Relaxed surfaces of TiHf3N4 (Pm-3m)

Miller indices refer to the conventional cell with roughly a = 4.5 Å. A slab's termination, or an adsorbate's site, needn't be the most stable one. Unless it was free, the lattice is the bulk crystal's, which may come from another functional.

A (100) slab (18 Hf, 24 N and 6 Ti atoms), relaxed in r2SCAN with the first 16 atoms held:
48
Lattice="6.3202 0 0 0 6.3202 0 0 0 26.1726" pbc="T T F"
Ti 0 0 11.969
Hf 3.16 0 11.969
N 1.58 1.58 11.969
N 4.74 1.58 11.969
Hf 0 3.16 11.969
Ti 3.16 3.16 11.969
N 1.58 4.74 11.969
N 4.74 4.74 11.969
N 0 0 14.204
N 3.16 0 14.204
Hf 1.58 1.58 14.204
Hf 4.74 1.58 14.204
N 0 3.16 14.204
N 3.16 3.16 14.204
Hf 1.58 4.74 14.204
Hf 4.74 4.74 14.204
N 1.58 1.58 7.467
N 4.74 1.58 7.467
N 1.58 4.74 7.467
N 4.74 4.74 7.467
Hf 3.16 0 7.571
Hf 0 3.16 7.571
Ti 0 0 7.706
Ti 3.16 3.16 7.706
N 3.16 0 9.705
N 0 3.16 9.705
N 0 0 9.765
Hf 1.58 1.58 9.758
Hf 4.74 1.58 9.758
N 3.16 3.16 9.765
Hf 1.58 4.74 9.758
Hf 4.74 4.74 9.758
Ti 0 0 16.41
Hf 3.16 0 16.414
N 1.58 1.58 16.448
N 4.74 1.58 16.448
Hf 0 3.16 16.414
Ti 3.16 3.16 16.41
N 1.58 4.74 16.448
N 4.74 4.74 16.448
Hf 1.58 1.58 18.55
Hf 4.74 1.58 18.55
Hf 1.58 4.74 18.55
Hf 4.74 4.74 18.55
N 0 0 18.74
N 3.16 0 18.739
N 0 3.16 18.739
N 3.16 3.16 18.74
